Relaxed structures from a DFT study of La(iPrCp)3 adsorbed on bare Cu(111)

They can include metastable forms and reference structures, such as a clean host or a free molecule. Learned potentials proposed many of the starting structures, and made any amorphous part.

A slab (C24Cu108H33La), relaxed in rev-vdW-DF2 with the first 54 atoms held:
166
Lattice="13.2553 0 0 -6.6277 11.4794 0 0 0 30.399" pbc="T T F"
Cu 2.946 0 5.066
Cu 7.364 0 5.066
Cu 11.783 0 5.066
Cu 0.737 1.276 5.066
Cu 5.155 1.276 5.066
Cu 9.574 1.276 5.066
Cu -1.473 2.551 5.066
Cu 2.946 2.551 5.066
Cu 7.364 2.551 5.066
Cu 0.737 3.826 5.066
Cu 5.155 3.826 5.066
Cu 9.574 3.826 5.066
Cu -1.473 5.102 5.066
Cu 2.946 5.102 5.066
Cu 7.364 5.102 5.066
Cu -3.682 6.378 5.066
Cu 0.737 6.378 5.066
Cu 5.155 6.378 5.066
Cu -1.473 7.654 5.066
Cu 2.946 7.654 5.066
Cu 7.364 7.654 5.066
Cu -3.682 8.928 5.066
Cu 0.737 8.928 5.066
Cu 5.155 8.928 5.066
Cu -5.891 10.204 5.066
Cu -1.473 10.204 5.066
Cu 2.946 10.204 5.066
Cu 1.473 0 7.15
Cu 5.891 0 7.15
Cu 10.309 0 7.15
Cu -0.737 1.276 7.15
Cu 3.682 1.276 7.15
Cu 8.1 1.276 7.15
Cu 1.473 2.551 7.15
Cu 5.891 2.551 7.15
Cu 10.309 2.551 7.15
Cu -0.737 3.826 7.15
Cu 3.682 3.826 7.15
Cu 8.1 3.826 7.15
Cu -2.946 5.102 7.15
Cu 1.473 5.102 7.15
Cu 5.891 5.102 7.15
Cu -0.737 6.378 7.15
Cu 3.682 6.378 7.15
Cu 8.1 6.378 7.15
Cu -2.946 7.654 7.15
Cu 1.473 7.654 7.15
Cu 5.891 7.654 7.15
Cu -5.155 8.928 7.15
Cu -0.737 8.928 7.15
Cu 3.682 8.928 7.15
Cu -2.946 10.204 7.15
Cu 1.473 10.204 7.15
Cu 5.891 10.204 7.15
Cu 2.198 1.258 9.216
Cu 6.617 1.258 9.221
Cu 11.031 1.252 9.213
Cu -0.012 2.531 9.214
Cu 4.41 2.535 9.217
Cu 8.825 2.525 9.213
Cu 2.2 3.808 9.215
Cu 6.62 3.807 9.22
Cu 11.042 3.815 9.232
Cu 4.415 5.085 9.213
Cu 8.823 5.079 9.209
Cu -2.216 6.348 9.227
Cu 2.196 6.362 9.229
Cu 6.621 6.36 9.22
Cu -0.004 7.634 9.221
Cu 4.415 7.634 9.215
Cu 8.825 7.64 9.209
Cu -2.221 8.913 9.212
Cu 2.205 8.913 9.214
Cu 6.618 8.911 9.221
Cu -4.431 10.191 9.218
Cu -0.011 10.192 9.212
Cu 4.408 10.184 9.222
Cu -2.222 11.467 9.217
Cu 2.197 11.459 9.223
Cu 6.614 11.46 9.218
Cu -0.013 5.094 9.26
Cu -1.497 7.645 11.244
Cu 0.726 1.235 11.289
Cu 5.14 1.247 11.295
Cu 9.555 1.247 11.296
Cu 2.939 2.511 11.284
Cu 7.344 2.522 11.296
Cu 11.762 2.496 11.268
Cu 0.734 3.769 11.272
Cu 5.144 3.796 11.292
Cu 9.533 3.79 11.268
Cu -1.499 5.056 11.339
Cu 2.949 5.069 11.264
Cu 7.34 5.073 11.296
Cu 0.754 6.389 11.324
Cu 5.144 6.352 11.292
Cu 9.523 6.353 11.256
Cu 2.953 7.643 11.282
Cu 7.343 7.628 11.297
Cu -3.705 8.903 11.282
Cu 0.734 8.94 11.269
Cu 5.144 8.904 11.295
Cu -1.487 10.184 11.281
Cu 2.936 10.184 11.3
Cu 7.349 10.176 11.293
Cu 5.14 11.448 11.295
Cu -3.696 11.451 11.29
Cu 0.721 11.462 11.299
H 2.885 4.722 13.486
H -1.613 7.212 13.479
C -0.922 6.37 13.605
H -2.304 4.587 13.696
C -1.29 4.989 13.722
C 0.473 6.472 13.886
H 1.033 7.403 13.93
C -0.123 4.268 14.107
H -2.863 10.285 14.087
C 0.965 5.173 14.226
H -0.086 3.196 14.286
H -0.633 9.237 14.324
H 5.806 0.205 14.529
H 8.989 3.566 14.526
C 2.404 4.815 14.495
H 2.125 2.645 14.567
H 3.136 6.871 14.688
H -3.055 8.666 14.787
H 7.323 3.982 14.942
H 9.629 6.062 14.859
C -2.637 9.67 14.972
C 2.567 3.453 15.17
C 3.172 5.914 15.231
C -1.129 9.639 15.231
H 3.634 3.219 15.301
H 4.232 5.633 15.328
H 7.967 6.447 15.284
C 8.291 3.68 15.372
C -0.596 11.072 15.418
H 0.493 11.076 15.569
H 10.975 2.787 15.693
C 8.922 6.101 15.711
H 8.17 2.692 15.84
H -3.178 10.107 15.827
H 1.434 8.434 16.064
H 2.092 3.44 16.167
H 2.769 6.077 16.246
H 5.562 0.064 16.297
C 8.786 4.72 16.379
La -0.96 5.928 16.364
H 9.257 6.87 16.427
C -0.746 8.778 16.413
C 11.052 3.396 16.592
C 0.558 8.296 16.697
C 10.082 4.323 17.054
H 8.023 4.817 17.173
H -0.242 2.74 17.448
C -1.123 3.377 17.513
C -1.568 8.415 17.522
H -2.623 8.66 17.639
C 0.545 7.653 17.964
C -2.682 4.872 18.273
H 1.403 7.205 18.465
C -0.771 7.739 18.48
C -1.425 4.284 18.56
H -3.204 5.602 18.891
H -0.812 4.478 19.439
H -1.111 7.354 19.438

A slab (C24Cu108H33La), relaxed in vdW-DF2 with the first 54 atoms held:
166
Lattice="13.7917 0 0 -6.8958 11.9439 0 0 0 31.629" pbc="T T F"
Cu 3.065 0 5.271
Cu 7.662 0 5.271
Cu 12.259 0 5.271
Cu 0.766 1.327 5.271
Cu 5.363 1.327 5.271
Cu 9.961 1.327 5.271
Cu -1.533 2.655 5.271
Cu 3.065 2.655 5.271
Cu 7.662 2.655 5.271
Cu 0.767 3.981 5.271
Cu 5.363 3.981 5.271
Cu 9.961 3.981 5.271
Cu -1.533 5.308 5.271
Cu 3.065 5.308 5.271
Cu 7.662 5.308 5.271
Cu -3.831 6.636 5.271
Cu 0.766 6.636 5.271
Cu 5.363 6.636 5.271
Cu -1.533 7.963 5.271
Cu 3.065 7.963 5.271
Cu 7.662 7.963 5.271
Cu -3.831 9.289 5.271
Cu 0.767 9.289 5.271
Cu 5.363 9.289 5.271
Cu -6.13 10.617 5.271
Cu -1.533 10.617 5.271
Cu 3.065 10.617 5.271
Cu 1.533 0 7.439
Cu 6.13 0 7.439
Cu 10.726 0 7.439
Cu -0.766 1.327 7.439
Cu 3.831 1.327 7.439
Cu 8.428 1.327 7.439
Cu 1.533 2.655 7.439
Cu 6.13 2.655 7.439
Cu 10.726 2.655 7.439
Cu -0.766 3.981 7.439
Cu 3.831 3.981 7.439
Cu 8.428 3.981 7.439
Cu -3.065 5.308 7.439
Cu 1.533 5.308 7.439
Cu 6.13 5.308 7.439
Cu -0.767 6.636 7.439
Cu 3.831 6.636 7.439
Cu 8.428 6.636 7.439
Cu -3.065 7.963 7.439
Cu 1.533 7.963 7.439
Cu 6.13 7.963 7.439
Cu -5.363 9.289 7.439
Cu -0.767 9.289 7.439
Cu 3.831 9.289 7.439
Cu -3.065 10.617 7.439
Cu 1.533 10.617 7.439
Cu 6.13 10.617 7.439
Cu 2.282 1.301 9.59
Cu 6.878 1.299 9.595
Cu 11.472 1.294 9.586
Cu -0.017 2.623 9.585
Cu 4.583 2.627 9.592
Cu 9.174 2.619 9.587
Cu 2.288 3.953 9.586
Cu 6.879 3.951 9.594
Cu 11.476 3.95 9.591
Cu -0.016 5.283 9.605
Cu 4.586 5.28 9.589
Cu 9.173 5.276 9.582
Cu -2.316 6.6 9.585
Cu 2.289 6.608 9.589
Cu 6.881 6.607 9.592
Cu -0.008 7.935 9.583
Cu 4.586 7.933 9.59
Cu 9.174 7.94 9.581
Cu -2.319 9.271 9.577
Cu 2.288 9.263 9.588
Cu 6.88 9.262 9.592
Cu -4.617 10.594 9.589
Cu -0.017 10.593 9.587
Cu 4.581 10.587 9.593
Cu -2.316 11.921 9.591
Cu 2.28 11.913 9.595
Cu 6.877 11.916 9.589
Cu 12.233 2.595 11.736
Cu 0.755 3.922 11.731
Cu 9.919 3.931 11.735
Cu -1.566 5.252 11.739
Cu 3.051 5.263 11.749
Cu 0.77 6.608 11.739
Cu 9.913 6.597 11.72
Cu -1.564 7.941 11.685
Cu -3.86 9.251 11.743
Cu 0.75 9.266 11.738
Cu 0.745 1.277 11.752
Cu 5.338 1.284 11.762
Cu 9.934 1.284 11.759
Cu 3.045 2.607 11.754
Cu 7.633 2.61 11.762
Cu 5.34 3.938 11.761
Cu 7.633 5.265 11.762
Cu 5.341 6.592 11.758
Cu 3.053 7.927 11.752
Cu 7.633 7.921 11.756
Cu 5.342 9.248 11.756
Cu -1.556 10.58 11.753
Cu 3.043 10.577 11.759
Cu 7.638 10.575 11.753
Cu -3.854 11.902 11.755
Cu 0.741 11.906 11.763
Cu 5.34 11.899 11.757
H -1.418 7.549 14.247
H -2.482 5.067 14.4
C -0.894 6.646 14.523
C -1.456 5.335 14.601
H 1.962 2.688 14.782
H -3.957 9.844 14.753
H 2.868 5.019 14.947
C 0.474 6.555 14.901
H 1.175 7.377 14.933
C -0.428 4.447 15.032
H -1.494 9.65 15.091
H -0.54 3.383 15.168
C 0.767 5.194 15.228
H -2.556 11.874 15.295
H 10.023 3.364 15.4
H -3.557 8.246 15.384
H 8.279 3.211 15.612
C -3.556 9.315 15.622
C 2.202 3.139 15.749
C 2.126 4.68 15.685
H 9.7 5.966 15.87
H 3.209 2.818 16.027
C -2.138 9.829 15.963
C 9.235 3.206 16.143
H 7.979 5.683 16.088
C -2.168 11.367 16.185
H -1.166 11.751 16.39
H 1.505 2.738 16.493
H -4.246 9.475 16.456
H 9.377 2.213 16.576
C 8.94 5.69 16.612
H 0.659 9.203 16.663
H 2.526 6.395 17.009
H -2.81 11.62 17.035
H 11.833 2.76 17.107
C 2.524 5.302 17.05
C 9.251 4.302 17.233
C -1.512 9.127 17.161
La -1.131 6.204 17.335
H 3.52 4.976 17.358
H 8.902 6.474 17.373
C -0.116 8.948 17.373
H 1.826 4.982 17.839
C 11.693 3.501 17.879
H 8.433 4.078 17.931
C 10.54 4.318 18.052
C -2.171 8.701 18.359
H -3.236 8.741 18.546
C 0.088 8.429 18.684
C -1.168 3.797 18.915
H -0.217 3.306 19.072
H 1.044 8.223 19.145
C 10.77 5.12 19.216
C -1.186 8.29 19.299
H 10.07 5.825 19.643
C -1.749 4.79 19.752
H -1.374 7.941 20.303
H -1.311 5.202 20.65

The free adsorbate (C24H33La), relaxed in rev-vdW-DF2:
58
C24H33La
La 0.183 0.395 -0.467
C -0.818 2.434 1.218
C 0.342 1.972 1.9
C 1.625 2.756 2.059
C 2.415 2.795 0.739
C 2.506 2.225 3.191
C 0.059 0.663 2.368
C -1.257 0.317 1.972
C -1.803 1.42 1.267
H -0.93 3.414 0.754
H 1.345 3.797 2.305
H 3.316 3.422 0.821
H 1.806 3.2 -0.085
H 2.76 1.781 0.465
H 2.855 1.203 2.973
H 3.396 2.857 3.321
H 1.959 2.199 4.144
H 0.731 0.033 2.947
H -1.772 -0.612 2.212
H -2.812 1.488 0.862
C -0.34 0.403 -3.235
C -1.577 0.806 -2.659
C -2.829 -0.04 -2.61
C -2.704 -1.132 -1.535
C -4.096 0.787 -2.388
C -1.385 2.103 -2.117
C -0.042 2.492 -2.35
C 0.604 1.441 -3.05
H -0.164 -0.54 -3.75
H -2.921 -0.55 -3.587
H -2.647 -0.68 -0.527
H -1.811 -1.759 -1.698
H -3.576 -1.805 -1.526
H -4.202 1.568 -3.155
H -4.078 1.281 -1.404
H -4.99 0.147 -2.42
H -2.138 2.703 -1.611
H 0.398 3.452 -2.086
H 1.634 1.442 -3.401
C 1.026 -2.271 -0.997
C 1.214 -2.129 0.408
C 0.547 -2.928 1.503
C -0.835 -3.455 1.108
C 1.456 -4.095 1.929
C 2.275 -1.207 0.591
C 2.743 -0.792 -0.685
C 1.975 -1.46 -1.666
H 0.31 -2.933 -1.482
H 0.423 -2.27 2.382
H -0.764 -4.152 0.259
H -1.518 -2.641 0.819
H -1.295 -4.001 1.944
H 2.442 -3.731 2.251
H 1.007 -4.661 2.76
H 1.612 -4.785 1.085
H 2.685 -0.898 1.552
H 3.568 -0.107 -0.877
H 2.089 -1.362 -2.743

The free adsorbate (C24H33La), relaxed in vdW-DF2:
58
C24H33La
La 0.198 0.389 -0.463
C -0.805 2.494 1.26
C 0.355 2.028 1.951
C 1.643 2.825 2.135
C 2.4 3.011 0.792
C 2.581 2.215 3.199
C 0.055 0.723 2.437
C -1.27 0.385 2.043
C -1.805 1.489 1.321
H -0.912 3.465 0.796
H 1.359 3.827 2.48
H 3.289 3.635 0.919
H 1.767 3.486 0.038
H 2.746 2.043 0.403
H 2.939 1.228 2.891
H 3.456 2.853 3.347
H 2.072 2.106 4.158
H 0.71 0.097 3.023
H -1.794 -0.524 2.3
H -2.806 1.563 0.921
C -0.382 0.355 -3.297
C -1.615 0.78 -2.713
C -2.894 -0.048 -2.669
C -2.794 -1.192 -1.622
C -4.154 0.806 -2.412
C -1.404 2.093 -2.201
C -0.056 2.468 -2.458
C 0.575 1.393 -3.145
H -0.219 -0.59 -3.798
H -3.009 -0.525 -3.65
H -2.712 -0.782 -0.606
H -1.931 -1.836 -1.815
H -3.685 -1.826 -1.633
H -4.251 1.598 -3.156
H -4.12 1.274 -1.424
H -5.052 0.185 -2.453
H -2.141 2.709 -1.71
H 0.391 3.423 -2.225
H 1.59 1.381 -3.515
C 1.118 -2.324 -0.982
C 1.272 -2.187 0.434
C 0.585 -3.002 1.519
C -0.844 -3.451 1.137
C 1.449 -4.238 1.894
C 2.328 -1.257 0.646
C 2.822 -0.828 -0.621
C 2.08 -1.5 -1.626
H 0.425 -2.986 -1.483
H 0.51 -2.375 2.417
H -0.83 -4.111 0.265
H -1.489 -2.599 0.904
H -1.305 -4.002 1.96
H 2.45 -3.932 2.205
H 0.99 -4.8 2.713
H 1.553 -4.905 1.035
H 2.712 -0.955 1.61
H 3.646 -0.148 -0.786
H 2.219 -1.402 -2.692
